Relaxed structures from a DFT study of an O vacancy near the interface of orthorhombic Hf0.5Zr0.5O2(100) on amorphous SiO2

They can include metastable forms and reference structures, such as a clean host or a free molecule. Learned potentials proposed many of the starting structures, and made any amorphous part.

A periodic cell (Hf50O347Si74Zr50, charge -2), relaxed in HSE06:
521
Lattice="11.3553 11.343 0 -11.2586 11.343 0 0 0 25.8547" pbc="T T T"
O -1.633 7.971 0.026
O -4.797 12.516 0.041
O -1.556 19.324 0.023
O 2.942 17.33 0.144
O -0.033 21.58 0.059
O 2.881 5.989 0.161
O -6.341 7.613 0.235
O 4.935 7.642 0.241
O 6.797 12.377 0.204
O 0.339 6.792 0.349
O -4.048 8.839 0.285
O 7.258 8.838 0.255
O 9.365 13.215 0.279
O -6.278 15.549 0.345
O 0.414 18.131 0.305
O -8.835 10.928 0.39
O 2.321 10.89 0.39
O 4.939 15.444 0.397
Zr -2.114 15.394 0.934
Hf 1.146 16.322 0.943
Zr -2.194 4.114 0.964
Hf 1.102 4.995 0.991
Zr 2.377 13.143 0.986
Zr -8.84 13.173 0.969
Hf -7.701 9.315 1.073
Hf 3.51 9.303 1.065
Zr -4.416 10.831 1.092
Zr -0.049 8.655 1.196
Hf -1.192 12.014 1.203
Zr 0.054 19.92 1.215
Zr 4.648 5.844 1.321
Zr 6.834 10.65 1.313
Hf -5.303 14.151 1.276
Zr 4.703 17.152 1.286
Hf -3.085 7.395 1.426
Hf 10.518 11.941 1.442
Hf 5.937 14.095 1.375
Hf -3.018 18.723 1.4
O -0.399 3.689 1.849
O -4.714 6.146 1.85
O 8.8 10.756 1.757
O 4.247 12.94 1.773
O -7.021 13.015 1.801
O 1.83 8.426 1.88
O -2.567 10.518 1.855
O -0.306 15.143 1.894
O -4.684 17.609 1.902
O 1.935 19.825 1.889
O -5.877 10.113 2.378
O 5.286 10.075 2.401
O 7.722 14.642 2.437
O 2.087 14.765 2.44
O 0.94 1.083 2.459
O 2.008 3.392 2.462
O 0.989 12.465 2.486
O -3.598 14.732 2.459
O -2.422 5.579 2.602
O 3.149 5.576 2.63
O -1.374 7.888 2.57
O -2.39 17.007 2.628
O -1.354 19.293 2.564
O -7.129 7.947 2.661
O 4.129 7.912 2.669
O -0.282 10.198 2.693
O -4.73 12.405 2.672
O 3.267 16.95 2.662
O -0.215 21.577 2.696
O 6.49 12.348 2.769
O 7.477 8.75 2.94
O 0.767 17.559 2.939
O 0.696 6.1 2.959
O -8.248 10.745 3.017
O 2.986 10.717 3
O -1.548 12.979 2.991
O 5.328 15.373 2.998
O -5.995 15.465 2.973
O -1.515 1.621 3.11
O -3.783 8.465 3.098
Zr 0.251 2.848 3.619
Zr -4.259 5.12 3.648
Zr 2.392 7.321 3.61
Zr 4.588 11.831 3.593
Zr -6.603 11.862 3.559
Zr 0.31 14.156 3.561
Zr -4.196 16.476 3.64
Zr 2.489 18.689 3.607
Zr -2.046 9.676 3.722
Zr 9.276 9.704 3.716
Hf -5.631 8.609 3.944
Hf 1.192 10.906 3.927
Hf 3.435 4.073 3.994
Hf -1.015 6.298 4.019
Hf 5.641 8.589 3.953
Hf -10.019 10.882 3.97
Hf -3.323 13.179 4.006
Hf 7.987 13.153 4.022
Hf 3.468 15.428 4.013
Hf -0.948 17.639 4.011
O -0.964 4.235 4.537
O -5.5 6.517 4.476
O 5.832 6.555 4.493
O 1.254 8.787 4.511
O -3.21 11.113 4.536
O 8.116 11.109 4.538
O -7.732 13.321 4.462
O 3.565 13.339 4.465
O -0.912 15.59 4.532
O 1.324 20.152 4.51
O 0.525 1.277 5.019
O 5.072 10.348 5.016
O -6.231 10.361 5.019
O 0.527 12.625 5.035
O 2.769 5.813 5.11
O -1.717 8.075 5.084
O -3.964 14.921 5.071
O 7.347 14.904 5.061
O 2.802 17.166 5.119
O -1.678 19.442 5.052
O 1.688 3.546 5.238
O -2.839 5.822 5.228
O 1.731 14.888 5.226
O -2.782 17.177 5.242
O -7.347 8.088 5.265
O 3.95 8.089 5.272
O -0.591 10.376 5.273
O -5.071 12.655 5.308
O -0.531 21.723 5.271
O 6.267 12.64 5.368
O 0.202 6.529 5.716
O -4.345 8.836 5.704
O 6.977 8.83 5.66
O -8.828 11.088 5.717
O 2.485 11.106 5.683
O -2.081 13.376 5.735
O -6.568 15.612 5.71
O 4.735 15.608 5.715
O 0.239 17.886 5.728
O 9.231 13.376 5.753
Zr -2.197 4.083 6.292
Zr 4.579 6.351 6.267
Zr 0.082 8.632 6.253
Zr -4.446 10.901 6.263
Zr 6.861 10.885 6.279
Zr -8.932 13.14 6.262
Zr 2.354 13.135 6.262
Zr -2.139 15.432 6.278
Zr 4.629 17.692 6.265
Zr 0.134 19.977 6.259
Hf 1.373 5.135 6.645
Hf -3.178 7.434 6.586
Hf -7.639 9.685 6.597
Hf 3.642 9.693 6.592
Hf -0.894 11.98 6.596
Hf 10.424 11.98 6.596
Hf -5.393 14.237 6.649
Hf 1.415 16.48 6.646
Hf -3.13 18.778 6.582
Hf 5.906 14.229 6.659
O -4.881 6.25 7.116
O 1.924 8.586 7.14
O -4.832 17.605 7.121
O 1.976 19.927 7.138
O -0.359 3.997 7.176
O -2.633 10.852 7.186
O 8.68 10.862 7.184
O -7.118 13.108 7.191
O 4.176 13.109 7.19
O -0.311 15.344 7.181
O 0.828 1.149 7.582
O 5.397 10.254 7.64
O 0.871 12.488 7.589
O -1.364 19.32 7.64
O 3.147 5.675 7.686
O -1.41 7.97 7.652
O -5.896 10.254 7.65
O -3.629 14.796 7.721
O 7.673 14.79 7.722
O 3.194 17.017 7.688
O -2.53 5.701 7.845
O -0.272 10.23 7.823
O -2.482 17.052 7.848
O -0.219 21.574 7.823
O 1.993 3.406 7.941
O -7.033 7.999 7.871
O 4.27 8 7.87
O 2.035 14.752 7.943
O -4.732 12.523 7.971
O 6.565 12.519 8
O 0.763 6.286 8.338
O -3.778 8.579 8.339
O 7.523 8.604 8.319
O 0.811 17.633 8.339
O -1.53 1.777 8.424
O -8.23 10.845 8.366
O 3.065 10.847 8.361
O -1.485 13.122 8.416
O -6.009 15.328 8.415
O 5.295 15.324 8.423
Zr 0.182 2.896 8.936
Zr -4.366 5.238 8.903
Zr 2.5 7.448 8.866
Zr -2.079 9.751 8.874
Zr 9.231 9.757 8.873
Zr -6.51 11.998 8.945
Zr 4.783 11.999 8.948
Zr 0.226 14.241 8.939
Zr -4.313 16.582 8.9
Zr 2.551 18.789 8.867
Hf -10.078 10.839 9.132
Hf 1.218 10.84 9.133
Hf -1.092 6.438 9.172
Hf -1.043 17.782 9.172
Hf 3.429 4.056 9.336
Hf -5.598 8.725 9.279
Hf 5.705 8.726 9.273
Hf -3.324 13.292 9.339
Hf 7.982 13.289 9.346
Hf 3.473 15.402 9.339
O -5.6 6.631 9.689
O 5.713 6.636 9.687
O 1.221 8.789 9.658
O 1.272 20.131 9.657
O -0.981 4.374 9.829
O -0.93 15.721 9.834
O -2.994 11.301 9.98
O 8.317 11.301 9.985
O -7.707 13.33 9.996
O 3.593 13.332 9.997
O 0.661 1.232 10.09
O 0.696 12.576 10.097
O 2.741 5.846 10.249
O -1.698 8.176 10.236
O -6.126 10.491 10.237
O 5.176 10.489 10.234
O -1.651 19.522 10.228
O 2.785 17.19 10.253
O -2.886 5.993 10.399
O -0.585 10.398 10.359
O -3.948 15.072 10.41
O 7.358 15.071 10.411
O -2.836 17.338 10.4
O -0.533 21.744 10.359
O 3.897 8.223 10.548
O 1.617 3.561 10.629
O -7.409 8.224 10.555
O -5.052 12.822 10.626
O 6.253 12.82 10.642
O 1.66 14.904 10.634
O -4.282 8.982 10.949
O 7.024 8.983 10.942
O 0.017 6.577 11.007
O -6.588 15.672 11.045
O 4.714 15.673 11.049
O 0.064 17.923 11.01
O -2.141 2.237 11.143
O -9.025 10.865 11.117
O 2.28 10.869 11.115
O -2.091 13.581 11.137
Zr 4.465 6.427 11.434
Zr 0.128 8.687 11.437
Zr 4.51 17.77 11.44
Zr 0.179 20.033 11.437
Zr -2.256 4.3 11.485
Zr -9.074 12.912 11.501
Zr 2.225 12.915 11.505
Zr -2.209 15.644 11.487
Zr -4.565 10.99 11.672
Zr 6.738 10.99 11.676
Hf -1.283 11.775 11.655
Hf 10.019 11.773 11.656
Hf 1.237 5.284 11.839
Hf -3.071 7.581 11.827
Hf 1.278 16.626 11.846
Hf -3.023 18.926 11.823
Hf -5.347 14.415 12.097
Hf 5.956 14.414 12.102
O -4.917 6.404 12.153
O 6.392 6.403 12.15
O 1.814 8.268 12.291
Hf -7.955 9.525 12.309
Hf 3.351 9.52 12.296
O 1.861 19.619 12.299
O -0.437 4.012 12.514
O -0.398 15.354 12.526
O 0.27 1.503 12.586
O -2.854 11.154 12.597
O 8.447 11.154 12.6
O 0.316 12.847 12.596
O 3.008 5.839 12.82
O 3.047 17.189 12.824
O -1.416 8.207 12.882
O -0.35 10.355 12.94
O -1.369 19.552 12.877
O -0.307 21.701 12.942
O -2.523 5.828 12.988
O -7.8 12.357 12.974
O 3.503 12.371 12.974
O -2.476 17.175 12.989
O -6.144 10.421 13.079
O 5.155 10.426 13.072
O -5.182 12.637 13.127
O 6.12 12.64 13.139
O -6.685 7.762 13.182
O 4.623 7.765 13.172
O -3.806 15.182 13.228
O 7.501 15.179 13.229
O 1.895 3.286 13.277
O 1.931 14.64 13.285
Si 0.282 2.883 13.4
Si 0.321 14.225 13.414
O -4.011 8.31 13.53
O 7.293 8.314 13.524
Si -5.194 7.265 13.565
Si 6.112 7.267 13.56
O -6.726 14.779 13.569
O 4.577 14.791 13.572
O 0.806 5.865 13.765
Si -6.472 11.876 13.776
Si 4.826 11.878 13.776
O 0.846 17.217 13.769
Si -0.974 9.303 14.016
Si -0.933 20.647 14.014
Si -3.492 5.181 14.138
Si -3.444 16.527 14.139
O -8.596 9.883 14.185
O 2.714 9.879 14.17
Si 2.28 6.141 14.308
Si 2.32 17.495 14.314
Si 3.169 3.523 14.382
Si 3.211 14.879 14.381
O -4.814 6.05 14.611
O -4.768 17.396 14.608
O 0.306 8.751 14.816
O 0.346 20.102 14.821
O -0.271 2.682 14.855
O -0.243 14.011 14.866
O -2.099 9.613 15.139
O 9.195 9.605 15.134
O 2.898 4.907 15.162
O 2.529 7.458 15.185
Si 1.879 8.947 15.167
O 2.942 16.262 15.165
O 2.565 18.809 15.197
Si 1.916 20.3 15.181
O -6.493 12.032 15.406
O 4.796 12.029 15.406
O -2.62 5.005 15.486
O -8.382 13.72 15.495
O 2.917 13.732 15.49
O -2.576 16.353 15.489
O 0.405 11.643 15.992
O -10.91 11.651 15.99
Si -0.247 1.786 16.194
Si -0.208 13.113 16.207
Si -7.142 13.184 16.378
Si 4.151 13.187 16.371
O -1.799 7.365 16.463
O -6.182 14.497 16.547
O -1.74 18.704 16.466
Si -2.085 8.957 16.635
O -1.751 12.913 16.64
O 9.558 12.95 16.605
O 5.124 14.489 16.55
Si -2.049 20.291 16.629
Si -1.911 5.779 16.731
O 1.797 9.56 16.686
Si -1.861 17.118 16.735
O 1.821 20.914 16.701
O -0.514 5.029 17.063
Si 0.561 10.495 17.149
O -0.466 16.361 17.059
Si 0.583 21.851 17.155
O 0.546 2.658 17.299
O 0.586 13.989 17.308
O 7.787 9.138 17.435
O -3.499 9.17 17.45
O -0.837 9.679 17.391
O -3.753 14.417 17.35
O 7.547 14.402 17.378
O -0.818 21.038 17.393
Si -5.214 14.927 17.767
Si 6.083 14.914 17.779
O -7.556 12.737 17.889
O 3.716 12.749 17.876
Si -2.556 13.513 17.902
Si 8.768 13.512 17.891
Si -0.214 3.828 18.122
O -2.694 5.57 18.111
Si -0.173 15.164 18.125
O -2.633 16.916 18.124
O -5.162 16.503 18.162
O 6.131 16.492 18.165
O 0.875 11.32 18.508
O -10.486 11.353 18.511
O -1.55 3.104 18.72
O 8.201 12.264 18.722
O -1.512 14.448 18.724
O -3.177 12.307 18.757
Si -4.214 8.929 18.917
Si 7.088 8.902 18.909
Si -3.984 5.813 19.014
Si -3.924 17.141 19.033
O -5.698 14.104 19.062
O 5.593 14.077 19.067
O -5.827 9.07 19.206
O 5.478 9.05 19.204
O 0.68 4.339 19.335
O -3.991 7.386 19.295
O 7.321 7.37 19.319
O 0.723 15.681 19.336
Si -6.99 13.19 19.364
Si 4.282 13.181 19.352
O 1.299 6.892 19.703
O 1.382 18.224 19.7
O 7.818 9.936 19.911
O -3.51 9.965 19.935
Si 0.327 10.934 19.981
Si -2.801 11.412 20.047
Si 8.526 11.376 20.026
O 0.655 20.696 20.014
Si 0.388 22.27 19.996
O 0.582 9.361 20.069
O -1.227 11.216 20.088
O 4.721 11.858 20.14
O 10.094 11.198 20.196
O -6.514 11.895 20.175
O -3.857 5.06 20.429
Si 1.184 5.429 20.385
O -8.193 8.714 20.445
O 3.1 8.706 20.437
O -7.962 13.998 20.394
O 3.333 13.988 20.403
O -3.801 16.381 20.442
Si 1.224 16.768 20.39
Si 1.561 8.223 20.59
Si -6.589 8.801 20.637
Si 4.705 8.782 20.631
Si 1.626 19.567 20.574
O 2.656 5.084 20.914
O 2.674 16.403 20.96
O 1.038 11.768 21.143
O -10.209 11.726 21.155
O 5.121 15.671 21.241
O 8.017 12.185 21.299
O -6.164 15.653 21.271
O 5.216 7.439 21.372
O -6.072 7.45 21.369
O -3.22 12.209 21.354
Si 3.571 3.886 21.452
Si 3.611 15.213 21.466
O 0.207 5.513 21.676
O -6.222 9.945 21.722
O 5.072 9.937 21.708
Si 4.71 11.498 21.725
Si -4.654 15.921 21.74
Si 6.628 15.938 21.706
O 0.233 16.882 21.666
Si -6.522 11.522 21.76
O 1.056 7.935 22.103
O 1.094 19.303 22.082
O 7.285 14.577 22.248
O -3.993 14.579 22.306
O 3.285 11.731 22.384
O -7.955 11.787 22.398
Si 7.271 12.985 22.449
O 5.766 12.41 22.537
Si -9.532 11.974 22.59
Si 1.714 11.982 22.582
O -5.453 12.383 22.595
Si -3.946 12.986 22.554
O -4.797 5.744 22.842
O -4.739 17.103 22.848
Si 0.504 17.982 22.837
Si 0.458 6.614 22.851
Si -5.813 7.008 22.91
Si 5.481 7.004 22.916
O 3.324 3.661 23.038
O 1.417 13.471 23.139
O 3.418 14.958 23.057
O 1.379 2.103 23.166
O -0.896 6.75 23.709
O 4.101 6.658 23.658
O -10.036 10.895 23.695
O 1.176 10.927 23.688
O 4.158 18.02 23.652
O -0.848 18.119 23.694
O -5.09 8.181 23.771
O 6.167 8.211 23.77
O 8.101 12.722 23.811
O 1.688 17.588 23.84
O 1.631 6.212 23.862
O -3.091 12.718 23.879
Si 2.476 2.84 24.157
Si 2.522 14.151 24.155
Si 2.845 6.931 24.679
Si 2.9 18.293 24.673
O 3.265 13 24.981
O -7.973 13.073 24.978
O 2.678 8.46 25.159
O 2.749 19.815 25.176
Si -1.105 6.438 25.31
Si -5.406 8.644 25.272
Si 5.867 8.671 25.275
Si -10.143 11.08 25.284
Si 1.02 11.112 25.277
Si 7.972 13.225 25.317
Si -1.062 17.777 25.285
O 1.859 3.572 25.518
Si -3.156 12.988 25.497
O 1.904 14.901 25.503
O -0.547 16.146 25.526
O -0.613 4.798 25.562
O -6.103 10.066 25.593
O 5.197 10.095 25.656
O -3.678 14.591 25.731
O 7.483 14.724 25.666
O 0.593 1.199 25.79
O -2.655 5.88 25.847
O -0.243 10.258 25.833
O 0.51 12.572 25.786
O -2.604 17.234 25.824
